Relaxed structures from a DFT study of Hf on Al's site in Al2O3 (R-3c)

They can include metastable forms and reference structures, such as a clean host or a free molecule. Learned potentials proposed many of the starting structures, and made any amorphous part.

A periodic cell (Al75HfO114, charge +1), relaxed in HSE06:
190
Lattice="4.7529 10.9763 -4.3267 7.1293 -9.6043 -4.3267 -11.8822 -1.372 -4.3267" pbc="T T T"
O -0.729 -1.486 -11.897
O 1.648 0.114 -11.903
O -0.917 1.373 -11.904
Al -0.003 -0.002 -11.058
Al 0.006 -2.743 -10.572
Al -2.377 1.372 -10.574
Al 2.376 1.372 -10.574
O -1.642 -5.368 -9.731
O -3.827 -4.116 -9.734
O 0.923 -4.116 -9.73
O -1.645 -2.854 -9.737
O 3.105 -2.856 -9.737
O -4.023 -1.261 -9.741
O 0.729 -1.258 -9.738
O 5.48 -1.259 -9.739
O -1.454 0 -9.739
O 3.297 0.001 -9.738
O -4.024 1.26 -9.733
O 0.728 1.26 -9.738
O 5.478 1.261 -9.738
O -1.649 2.855 -9.737
O 3.103 2.856 -9.738
O -3.83 4.109 -9.73
O 0.921 4.114 -9.738
O -1.65 5.374 -9.73
Al -4.759 -5.477 -8.884
Al 0.005 -5.481 -8.884
Al -2.374 -1.373 -8.9
Al 2.378 -1.374 -8.906
Al 7.129 -1.369 -8.9
Al -4.748 2.742 -8.89
Al -0.004 2.743 -8.906
Al 4.753 2.747 -8.906
Al -2.374 6.852 -8.884
Al -4.754 -8.223 -8.393
Al -2.375 -4.118 -8.412
Al 2.374 -4.115 -8.411
Al -4.738 0.004 -8.412
Al -0.006 -0.002 -8.419
Al 4.757 -0.004 -8.419
Al 9.506 0.002 -8.412
Al -2.375 4.117 -8.411
Al 2.377 4.122 -8.419
Al -4.761 8.227 -8.393
O -0.924 -9.606 -7.576
O -3.102 -8.345 -7.576
O -0.73 -6.752 -7.577
O -5.485 -6.748 -7.562
O -3.299 -5.486 -7.57
O 1.454 -5.487 -7.569
O -5.486 -4.232 -7.57
O -0.728 -4.231 -7.571
O 4.017 -4.223 -7.567
O -3.098 -2.637 -7.574
O 1.645 -2.632 -7.572
O 6.402 -2.629 -7.576
O -5.639 -1.398 -7.58
O -0.921 -1.372 -7.573
O 3.833 -1.379 -7.581
O 8.585 -1.364 -7.574
O -3.102 -0.114 -7.576
O 1.65 -0.117 -7.581
O 6.401 -0.111 -7.573
O -5.459 1.492 -7.564
O -0.735 1.485 -7.581
O 4.028 1.488 -7.581
O 8.78 1.486 -7.571
O -3.29 2.748 -7.567
O 1.45 2.745 -7.581
O 6.209 2.742 -7.572
O -5.477 4.003 -7.565
O -0.727 4.007 -7.572
O 4.03 4.01 -7.581
O 8.777 4.004 -7.569
O -7.851 5.597 -7.57
O -3.104 5.6 -7.569
O 1.648 5.599 -7.573
O -5.673 6.856 -7.562
O -0.924 6.861 -7.571
O -3.107 8.124 -7.577
Al 2.376 1.372 -6.801
Al -7.13 -6.864 -6.725
Al -2.377 -6.857 -6.732
Al 2.373 -6.858 -6.725
Al -4.737 -2.763 -6.73
Al -0.006 -2.748 -6.733
Al 4.757 -2.745 -6.736
Al 9.513 -2.721 -6.73
Al -7.072 1.423 -6.685
Al -2.38 1.369 -6.736
Al 7.135 1.369 -6.733
Al -4.75 5.49 -6.725
Al -0.001 5.495 -6.733
Al 4.751 5.493 -6.736
Al -2.374 9.603 -6.732
Al -2.389 -1.383 -6.262
Al 2.377 -1.394 -6.271
Al 7.145 -1.377 -6.262
Al -0.02 2.754 -6.271
Al 4.771 2.756 -6.271
Al 2.372 6.876 -6.262
Al 2.372 -9.599 -6.245
Al -4.756 -5.494 -6.245
Al 0 -5.488 -6.247
Al 4.73 -5.473 -6.245
Al -7.085 -1.381 -6.224
Al -9.521 2.787 -6.224
Al -4.729 2.756 -6.245
Al 7.127 6.833 -6.245
Al -2.377 6.86 -6.247
O 3.163 0.091 -5.453
O 0.873 1.331 -5.453
O 3.092 2.694 -5.454
O 3.102 -8.118 -5.403
O 0.92 -6.859 -5.41
O 5.661 -6.855 -5.402
O -1.65 -5.601 -5.412
O 3.097 -5.598 -5.403
O 7.843 -5.59 -5.385
O -8.777 -4.017 -5.402
O -4.026 -4.009 -5.41
O 0.726 -4.006 -5.406
O 5.475 -4.006 -5.403
O -6.205 -2.755 -5.404
O -1.458 -2.746 -5.414
O 3.297 -2.744 -5.404
O -8.777 -1.474 -5.437
O -4.028 -1.488 -5.407
O 0.726 -1.488 -5.41
O 5.501 -1.507 -5.419
O -6.387 0.118 -5.385
O -1.68 0.106 -5.419
O -8.594 1.368 -5.437
O -3.831 1.378 -5.403
O 5.678 1.373 -5.41
O -6.392 2.641 -5.402
O -1.649 2.633 -5.404
O -4.021 4.233 -5.403
O 0.724 4.231 -5.41
O 5.48 4.227 -5.404
O -1.456 5.49 -5.406
O 3.307 5.518 -5.419
O 5.484 6.744 -5.403
O 0.727 6.751 -5.414
O 3.101 8.348 -5.407
O 0.917 9.607 -5.41
Al 4.744 -8.231 -4.557
Al -2.379 -4.118 -4.573
Al 2.371 -4.12 -4.563
Al -0.084 -0.054 -4.59
Al -9.506 0 -4.555
Al -4.741 0 -4.557
Al 4.841 -0.045 -4.589
Al -2.377 4.122 -4.563
Al 2.371 4.216 -4.59
Al 4.746 8.222 -4.557
Al 2.376 -6.863 -4.084
Al -0.004 -2.759 -4.085
Al 4.747 -2.759 -4.085
Al -4.755 -2.745 -4.085
Al -7.122 1.368 -4.066
Al -2.387 1.384 -4.085
Al -0.012 5.499 -4.085
Al 4.768 5.491 -4.085
Hf 2.376 1.372 -3.967
O -0.769 -1.278 -3.253
O 4.023 -1.246 -3.253
O -0.715 1.254 -3.253
O 3.819 4.107 -3.253
O 1.653 5.42 -3.253
O 1.648 -5.386 -3.241
O -0.925 -4.117 -3.249
O 3.828 -4.119 -3.238
O -3.112 -2.859 -3.247
O 1.644 -2.879 -3.237
O -5.479 -1.26 -3.243
O 1.38 -0.151 -3.209
O -3.299 0.007 -3.243
O -5.478 1.264 -3.235
O 4.193 1.271 -3.209
O -3.106 2.86 -3.239
O 1.555 2.996 -3.209
O -0.94 4.131 -3.237
Al -2.401 -1.377 -2.403
Al 2.391 -1.448 -2.358
Al -0.073 2.769 -2.358
Al -0.031 -0.034 -1.898
O 0.919 -1.388 -1.058
O -1.66 -0.11 -1.077
O 0.735 1.478 -1.11

A periodic cell (Al75HfO114, net moment 1 μB), relaxed in HSE06:
190
Lattice="4.7529 10.9763 -4.3267 7.1293 -9.6043 -4.3267 -11.8822 -1.372 -4.3267" pbc="T T T"
O -0.73 -1.484 -11.894
O 1.645 0.116 -11.91
O -0.923 1.374 -11.9
Al 0 0.001 -11.059
Al 0.01 -2.741 -10.572
Al -2.374 1.372 -10.575
Al 2.376 1.372 -10.598
O -1.643 -5.366 -9.732
O -3.827 -4.11 -9.729
O 0.923 -4.116 -9.731
O -1.642 -2.852 -9.737
O 3.103 -2.855 -9.739
O -4.014 -1.26 -9.744
O 0.732 -1.258 -9.736
O 5.479 -1.256 -9.74
O -1.452 -0.001 -9.74
O 3.296 0.003 -9.743
O -4.017 1.262 -9.734
O 0.73 1.26 -9.743
O 5.475 1.263 -9.736
O -1.648 2.856 -9.739
O 3.102 2.854 -9.743
O -3.829 4.109 -9.732
O 0.92 4.111 -9.736
O -1.651 5.375 -9.731
Al -4.759 -5.477 -8.883
Al 0.005 -5.486 -8.889
Al -2.37 -1.371 -8.898
Al 2.381 -1.369 -8.9
Al 7.124 -1.366 -8.898
Al -4.746 2.741 -8.89
Al 0 2.738 -8.9
Al 4.747 2.747 -8.9
Al -2.378 6.855 -8.888
Al -4.751 -8.226 -8.399
Al -2.373 -4.12 -8.413
Al 2.373 -4.113 -8.413
Al -4.74 -0.001 -8.412
Al 0.004 0.002 -8.414
Al 4.749 0.004 -8.414
Al 9.506 0.006 -8.413
Al -2.373 4.117 -8.413
Al 2.375 4.111 -8.414
Al -4.76 8.231 -8.399
O -0.924 -9.609 -7.584
O -3.1 -8.343 -7.584
O -5.485 -6.75 -7.561
O -0.726 -6.749 -7.573
O -3.297 -5.486 -7.567
O 1.456 -5.487 -7.571
O -5.485 -4.238 -7.568
O -0.725 -4.23 -7.573
O 4.014 -4.222 -7.568
O -3.091 -2.64 -7.572
O 1.647 -2.635 -7.575
O 6.402 -2.626 -7.576
O -5.613 -1.417 -7.586
O -0.919 -1.371 -7.575
O 3.837 -1.387 -7.592
O 8.584 -1.356 -7.572
O -3.1 -0.116 -7.576
O 1.655 -0.114 -7.573
O 6.399 -0.11 -7.575
O -5.448 1.495 -7.565
O -0.744 1.486 -7.592
O 4.023 1.491 -7.573
O 8.778 1.488 -7.573
O 1.449 2.739 -7.573
O 6.21 2.744 -7.574
O -3.287 2.75 -7.568
O -5.475 4.007 -7.568
O -0.729 4.007 -7.574
O 4.035 4.017 -7.592
O 8.776 4.005 -7.571
O -7.847 5.601 -7.568
O -3.104 5.599 -7.571
O 1.648 5.597 -7.575
O -5.671 6.858 -7.561
O -0.925 6.859 -7.573
O -3.106 8.119 -7.573
Al -7.13 -6.864 -6.727
Al -2.376 -6.861 -6.733
Al 2.372 -6.858 -6.727
Al -4.732 -2.768 -6.73
Al -0.003 -2.748 -6.733
Al 4.757 -2.744 -6.735
Al 9.515 -2.714 -6.73
Al -7.074 1.408 -6.696
Al -2.379 1.368 -6.735
Al 2.376 1.372 -6.717
Al 7.133 1.372 -6.733
Al -4.75 5.49 -6.727
Al -0.002 5.492 -6.733
Al 4.75 5.492 -6.735
Al -2.378 9.604 -6.733
Al -2.386 -1.384 -6.258
Al 2.382 -1.391 -6.266
Al 7.143 -1.374 -6.258
Al -0.02 2.748 -6.266
Al 4.766 2.759 -6.266
Al 2.37 6.874 -6.258
Al 2.368 -9.597 -6.246
Al -4.756 -5.498 -6.246
Al -0.002 -5.49 -6.249
Al 4.731 -5.473 -6.247
Al -7.086 -1.377 -6.24
Al -9.524 2.785 -6.24
Al -4.73 2.755 -6.247
Al 7.126 6.834 -6.247
Al -2.378 6.863 -6.248
O 3.186 0.053 -5.46
O 0.829 1.33 -5.46
O 3.113 2.733 -5.46
O 3.102 -8.118 -5.405
O 0.92 -6.861 -5.412
O 5.657 -6.849 -5.404
O -1.652 -5.603 -5.413
O 3.096 -5.599 -5.405
O 7.843 -5.583 -5.378
O -8.78 -4.025 -5.404
O -4.026 -4.013 -5.41
O 0.724 -4.013 -5.407
O 5.475 -4.005 -5.404
O -6.203 -2.754 -5.405
O -1.462 -2.754 -5.417
O 3.297 -2.753 -5.407
O -8.766 -1.504 -5.42
O -4.024 -1.491 -5.403
O 0.718 -1.503 -5.422
O 5.504 -1.507 -5.416
O -6.381 0.115 -5.379
O -1.682 0.103 -5.416
O -8.574 1.394 -5.42
O -3.831 1.376 -5.404
O 5.694 1.374 -5.422
O -6.384 2.641 -5.404
O -1.657 2.637 -5.407
O -4.021 4.235 -5.405
O 0.715 4.245 -5.422
O 5.488 4.232 -5.407
O -1.461 5.495 -5.407
O 3.306 5.521 -5.416
O 5.483 6.745 -5.404
O 0.721 6.759 -5.417
O 3.096 8.346 -5.403
O 0.913 9.609 -5.41
Al 4.748 -8.229 -4.562
Al -2.379 -4.123 -4.571
Al 2.369 -4.121 -4.563
Al -0.068 -0.052 -4.588
Al -9.506 0 -4.621
Al -4.741 -0.001 -4.556
Al 4.831 -0.032 -4.588
Al -2.378 4.125 -4.563
Al 2.365 4.201 -4.588
Al 4.745 8.222 -4.556
Al 2.375 -6.864 -4.086
Al -0.009 -2.755 -4.086
Al 4.746 -2.754 -4.086
Al -4.759 -2.746 -4.087
Al -7.126 1.367 -4.072
Al -2.383 1.382 -4.086
Al -0.006 5.501 -4.086
Al 4.764 5.488 -4.086
Hf 2.376 1.372 -3.928
O -0.798 -1.292 -3.259
O 1.656 5.453 -3.259
O 1.648 -5.389 -3.241
O -0.927 -4.118 -3.249
O 3.83 -4.122 -3.241
O -3.118 -2.864 -3.245
O 1.642 -2.89 -3.238
O -5.48 -1.262 -3.241
O 4.024 -1.255 -3.248
O 1.329 -0.211 -3.23
O -3.305 0.008 -3.242
O -5.481 1.264 -3.234
O -0.723 1.258 -3.248
O 4.27 1.257 -3.23
O -3.109 2.86 -3.241
O 1.528 3.071 -3.23
O -0.948 4.139 -3.238
O 3.827 4.113 -3.248
Al -2.408 -1.379 -2.403
Al 2.38 -1.438 -2.369
Al -0.06 2.774 -2.369
Al -0.027 -0.036 -1.913
O 0.913 -1.392 -1.052
O -1.661 -0.112 -1.079
O 0.703 1.483 -1.094

A periodic cell (Al75HfO114, charge -1), relaxed in HSE06:
190
Lattice="4.7529 10.9763 -4.3267 7.1293 -9.6043 -4.3267 -11.8822 -1.372 -4.3267" pbc="T T T"
O -0.738 -1.488 -11.891
O -0.944 1.374 -11.885
O 1.611 0.055 -11.829
Al 0.003 0 -11.045
Al 2.376 1.372 -10.748
Al 0.013 -2.739 -10.569
Al -2.371 1.37 -10.576
O -1.638 -5.347 -9.736
O -3.829 -4.112 -9.729
O 0.925 -4.119 -9.734
O 3.101 -2.853 -9.737
O -1.644 -2.848 -9.738
O -4.011 -1.263 -9.742
O 0.713 -1.279 -9.699
O 5.485 -1.263 -9.735
O -1.461 -0.003 -9.735
O 3.305 0.002 -9.73
O -4.013 1.261 -9.733
O 0.725 1.252 -9.73
O 5.504 1.258 -9.699
O -1.646 2.857 -9.737
O 3.097 2.862 -9.73
O -3.827 4.1 -9.735
O 0.911 4.138 -9.699
O -1.654 5.374 -9.734
Al -4.756 -5.492 -8.88
Al 0.013 -5.498 -8.888
Al -2.367 -1.369 -8.895
Al 2.381 -1.353 -8.908
Al 7.121 -1.364 -8.895
Al -4.743 2.739 -8.891
Al 0.013 2.73 -8.908
Al 4.733 2.739 -8.908
Al -2.392 6.854 -8.888
Al -4.699 -8.254 -8.354
Al -2.37 -4.121 -8.414
Al 2.372 -4.106 -8.417
Al -4.737 -0.004 -8.418
Al 0.011 0.006 -8.417
Al 4.741 0.008 -8.417
Al 9.506 0.01 -8.414
Al -2.366 4.115 -8.417
Al 2.375 4.103 -8.417
Al -4.762 8.291 -8.354
O -5.484 -6.75 -7.565
O -0.716 -6.73 -7.558
O -3.297 -5.477 -7.565
O 1.461 -5.481 -7.571
O -5.485 -4.24 -7.57
O -0.723 -4.224 -7.577
O 4.011 -4.217 -7.567
O -3.086 -2.641 -7.572
O 1.65 -2.636 -7.57
O 6.403 -2.628 -7.574
O -5.6 -1.429 -7.589
O -0.925 -1.367 -7.569
O 3.838 -1.385 -7.583
O 8.582 -1.351 -7.572
O -3.103 -0.116 -7.574
O 1.655 -0.115 -7.559
O 6.398 -0.116 -7.569
O -5.436 1.498 -7.57
O -0.744 1.484 -7.583
O 4.024 1.491 -7.559
O 8.771 1.487 -7.577
O 1.448 2.74 -7.559
O 6.21 2.748 -7.57
O -3.283 2.751 -7.567
O -5.471 4.01 -7.575
O -0.733 4.004 -7.57
O 4.032 4.018 -7.583
O 8.768 4.007 -7.571
O -7.845 5.603 -7.57
O -3.102 5.591 -7.571
O 1.653 5.6 -7.569
O -5.672 6.859 -7.565
O -0.922 6.854 -7.577
O -3.095 8.101 -7.558
O -0.853 -9.608 -7.502
O -3.136 -8.283 -7.503
Al -7.126 -6.868 -6.733
Al -2.379 -6.863 -6.718
Al 2.367 -6.86 -6.733
Al -4.72 -2.78 -6.73
Al -0.002 -2.747 -6.739
Al 4.757 -2.741 -6.736
Al 9.519 -2.697 -6.73
Al -7.052 1.429 -6.691
Al -2.377 1.367 -6.736
Al 2.376 1.372 -6.704
Al 7.132 1.372 -6.739
Al -4.749 5.496 -6.733
Al -0.003 5.492 -6.739
Al 4.748 5.491 -6.736
Al -2.379 9.608 -6.718
Al -7.047 -1.398 -6.266
Al -2.386 -1.384 -6.258
Al 2.38 -1.387 -6.267
Al 7.143 -1.374 -6.258
Al -0.016 2.748 -6.267
Al -9.526 2.829 -6.266
Al 4.763 2.756 -6.267
Al 2.37 6.874 -6.258
Al 2.365 -9.595 -6.242
Al -4.756 -5.502 -6.242
Al -0.005 -5.492 -6.25
Al 4.719 -5.466 -6.246
Al -4.718 2.762 -6.246
Al 7.127 6.821 -6.246
Al -2.378 6.867 -6.25
Al -9.507 0 -5.507
O 3.104 -8.115 -5.407
O 0.92 -6.863 -5.41
O 5.631 -6.83 -5.412
O -1.65 -5.594 -5.408
O 3.086 -5.596 -5.408
O 7.851 -5.592 -5.394
O -8.784 -4.056 -5.412
O -4.022 -4.013 -5.411
O 0.721 -4.015 -5.407
O 5.476 -4.002 -5.406
O -6.189 -2.768 -5.41
O -1.466 -2.755 -5.416
O 3.296 -2.751 -5.405
O -8.69 -1.605 -5.377
O -4.024 -1.488 -5.403
O 0.708 -1.512 -5.435
O 5.503 -1.506 -5.419
O -6.393 0.112 -5.394
O -1.68 0.103 -5.419
O 3.17 0.062 -5.445
O 0.844 1.34 -5.445
O -3.828 1.374 -5.406
O 5.708 1.371 -5.435
O -8.524 1.511 -5.377
O -1.655 2.637 -5.405
O -6.355 2.654 -5.412
O 3.113 2.715 -5.445
O -4.014 4.241 -5.408
O 5.487 4.231 -5.405
O 0.711 4.259 -5.435
O -1.463 5.499 -5.407
O 3.305 5.519 -5.419
O 5.479 6.744 -5.406
O 0.722 6.763 -5.416
O 3.098 8.345 -5.403
O 0.911 9.605 -5.411
Al 4.754 -8.216 -4.562
Al -2.38 -4.126 -4.569
Al 2.366 -4.122 -4.564
Al -0.06 -0.051 -4.61
Al -4.756 0.004 -4.553
Al 4.826 -0.026 -4.61
Al -2.377 4.128 -4.564
Al 2.361 4.193 -4.61
Al 4.756 8.233 -4.553
Al 2.369 -6.868 -4.09
Al -0.013 -2.756 -4.092
Al 4.749 -2.757 -4.09
Al -4.762 -2.748 -4.087
Al -2.387 1.381 -4.09
Al -0.005 5.505 -4.092
Al 4.765 5.492 -4.09
Al -7.176 1.336 -4.028
Hf 2.376 1.372 -3.841
O -0.816 -1.296 -3.263
O 4.029 -1.255 -3.257
O 1.316 -0.261 -3.286
O -0.726 1.254 -3.257
O 4.32 1.271 -3.286
O 1.491 3.107 -3.286
O 3.824 4.117 -3.258
O 1.66 5.47 -3.263
O 1.646 -5.393 -3.241
O -0.926 -4.116 -3.247
O 3.831 -4.128 -3.249
O -3.122 -2.867 -3.245
O 1.638 -2.902 -3.244
O -5.472 -1.266 -3.238
O -3.307 0.01 -3.243
O -5.482 1.264 -3.238
O -3.115 2.862 -3.249
O -0.957 4.149 -3.244
Al 2.386 -1.468 -2.364
Al -2.425 -1.383 -2.403
Al -0.089 2.784 -2.364
Al -0.065 -0.059 -1.939
O 0.916 -1.38 -1.067
O -1.681 -0.116 -1.083
O 0.576 1.468 -1.05

A periodic cell (Al75HfO114, charge +1), relaxed in DD-r2SCAN (32.2% exact exchange):
190
Lattice="4.7188 10.8976 -4.2966 7.0782 -9.5354 -4.2966 -11.797 -1.3622 -4.2966" pbc="T T T"
O -0.724 -1.475 -11.815
O 1.636 0.112 -11.822
O -0.91 1.362 -11.822
Al -0.003 -0.002 -10.982
Al 0.006 -2.724 -10.5
Al -2.36 1.362 -10.502
Al 2.359 1.362 -10.502
O -1.63 -5.33 -9.664
O -3.801 -4.086 -9.667
O 0.916 -4.087 -9.663
O -1.633 -2.833 -9.67
O 3.082 -2.835 -9.67
O -3.994 -1.253 -9.674
O 0.724 -1.251 -9.671
O 5.44 -1.251 -9.672
O -1.445 -0.001 -9.672
O 3.273 0.001 -9.671
O -3.994 1.251 -9.666
O 0.723 1.251 -9.671
O 5.438 1.252 -9.671
O -1.637 2.833 -9.67
O 3.081 2.834 -9.671
O -3.804 4.079 -9.663
O 0.914 4.083 -9.671
O -1.638 5.336 -9.663
Al -4.726 -5.438 -8.822
Al 0.005 -5.443 -8.822
Al -2.357 -1.364 -8.838
Al 2.361 -1.365 -8.843
Al 7.077 -1.36 -8.838
Al -4.714 2.721 -8.828
Al -0.004 2.723 -8.843
Al 4.719 2.727 -8.843
Al -2.357 6.803 -8.822
Al -2.358 -4.089 -8.355
Al 2.357 -4.086 -8.354
Al -4.704 0.003 -8.355
Al -0.006 -0.003 -8.362
Al 4.723 -0.004 -8.362
Al 9.437 0.002 -8.355
Al -2.358 4.087 -8.354
Al 2.36 4.092 -8.362
Al -4.72 -8.164 -8.337
Al -4.727 8.167 -8.337
O -0.917 -9.537 -7.525
O -3.081 -8.285 -7.525
O -5.447 -6.7 -7.51
O -0.725 -6.706 -7.526
O -3.275 -5.447 -7.518
O 1.444 -5.449 -7.517
O -5.448 -4.201 -7.518
O -0.723 -4.2 -7.519
O 3.987 -4.192 -7.515
O -3.076 -2.619 -7.521
O 1.633 -2.615 -7.52
O 6.355 -2.61 -7.524
O -5.596 -1.39 -7.528
O -0.913 -1.363 -7.521
O 3.807 -1.369 -7.529
O 8.524 -1.354 -7.521
O -3.079 -0.113 -7.524
O 1.638 -0.116 -7.528
O 6.354 -0.11 -7.521
O -5.419 1.48 -7.512
O -0.73 1.473 -7.529
O 3.999 1.476 -7.528
O 8.717 1.474 -7.519
O -3.265 2.728 -7.515
O 1.44 2.725 -7.528
O 6.165 2.722 -7.52
O -5.438 3.975 -7.513
O -0.722 3.978 -7.52
O 4 3.981 -7.529
O 8.714 3.975 -7.517
O -7.795 5.556 -7.518
O -3.082 5.559 -7.517
O 1.636 5.558 -7.521
O -5.632 6.806 -7.51
O -0.917 6.812 -7.519
O -3.086 8.066 -7.526
Al 2.359 1.362 -6.752
Al -7.079 -6.815 -6.678
Al -2.36 -6.809 -6.685
Al 2.356 -6.809 -6.678
Al -4.702 -2.744 -6.683
Al -0.006 -2.729 -6.686
Al 4.723 -2.726 -6.689
Al 9.445 -2.701 -6.683
Al -2.363 1.359 -6.689
Al 7.084 1.359 -6.686
Al -4.716 5.45 -6.678
Al -0.001 5.455 -6.686
Al 4.717 5.453 -6.689
Al -2.357 9.534 -6.685
Al -7.02 1.412 -6.639
Al 2.355 -9.53 -6.203
Al -4.722 -5.455 -6.203
Al -0.001 -5.449 -6.205
Al 4.696 -5.434 -6.203
Al -7.033 -1.372 -6.183
Al -2.372 -1.374 -6.22
Al 2.36 -1.384 -6.229
Al 7.093 -1.367 -6.22
Al -4.695 2.736 -6.203
Al -0.02 2.733 -6.229
Al 4.736 2.736 -6.229
Al -9.453 2.768 -6.183
Al -2.36 6.81 -6.205
Al 2.355 6.826 -6.22
Al 7.076 6.783 -6.203
O 3.08 -8.061 -5.367
O 0.912 -6.811 -5.373
O 5.62 -6.807 -5.366
O -1.638 -5.561 -5.375
O 3.075 -5.558 -5.366
O -8.714 -3.989 -5.366
O -3.997 -3.982 -5.373
O 0.721 -3.978 -5.369
O 5.435 -3.978 -5.366
O -6.161 -2.735 -5.367
O -1.448 -2.727 -5.377
O 3.272 -2.724 -5.366
O -8.715 -1.462 -5.402
O -3.998 -1.478 -5.37
O 0.721 -1.478 -5.374
O 5.462 -1.496 -5.382
O -1.668 0.104 -5.382
O 3.141 0.09 -5.415
O 0.866 1.32 -5.415
O -8.534 1.356 -5.402
O -3.804 1.367 -5.366
O 5.637 1.363 -5.374
O -6.346 2.622 -5.366
O -1.636 2.614 -5.366
O 3.069 2.675 -5.415
O -3.992 4.202 -5.366
O 0.718 4.2 -5.374
O 5.441 4.196 -5.366
O -1.447 5.451 -5.369
O 3.282 5.478 -5.382
O 0.721 6.703 -5.377
O 5.445 6.696 -5.366
O 3.078 8.287 -5.37
O 0.909 9.538 -5.373
O 7.787 -5.549 -5.347
O -6.341 0.116 -5.347
Al -0.084 -0.056 -4.558
Al 4.807 -0.045 -4.558
Al 2.353 4.186 -4.558
Al 4.71 -8.172 -4.526
Al -2.362 -4.089 -4.541
Al 2.354 -4.091 -4.531
Al -9.438 0 -4.523
Al -4.707 -0.001 -4.525
Al -2.361 4.092 -4.531
Al 4.711 8.162 -4.525
Al 2.359 -6.814 -4.057
Al -4.722 -2.726 -4.058
Al -0.005 -2.74 -4.058
Al 4.713 -2.739 -4.059
Al -2.37 1.374 -4.059
Al -0.012 5.46 -4.058
Al 4.733 5.451 -4.059
Al -7.07 1.358 -4.04
Hf 2.359 1.362 -3.934
O 1.635 -5.349 -3.219
O -0.918 -4.089 -3.227
O 3.801 -4.09 -3.217
O 1.631 -2.86 -3.215
O -3.09 -2.839 -3.225
O -5.44 -1.252 -3.221
O -0.765 -1.271 -3.231
O 3.993 -1.237 -3.232
O 1.367 -0.156 -3.188
O -3.275 0.006 -3.221
O -0.709 1.246 -3.232
O -5.439 1.255 -3.214
O 4.169 1.262 -3.188
O -3.084 2.838 -3.217
O 1.54 2.979 -3.188
O -0.933 4.102 -3.215
O 3.792 4.076 -3.232
O 1.641 5.384 -3.231
Al -2.385 -1.368 -2.386
Al 2.373 -1.439 -2.342
Al -0.074 2.75 -2.342
Al -0.031 -0.036 -1.886
O 0.911 -1.379 -1.051
O -1.648 -0.109 -1.071
O 0.732 1.466 -1.106
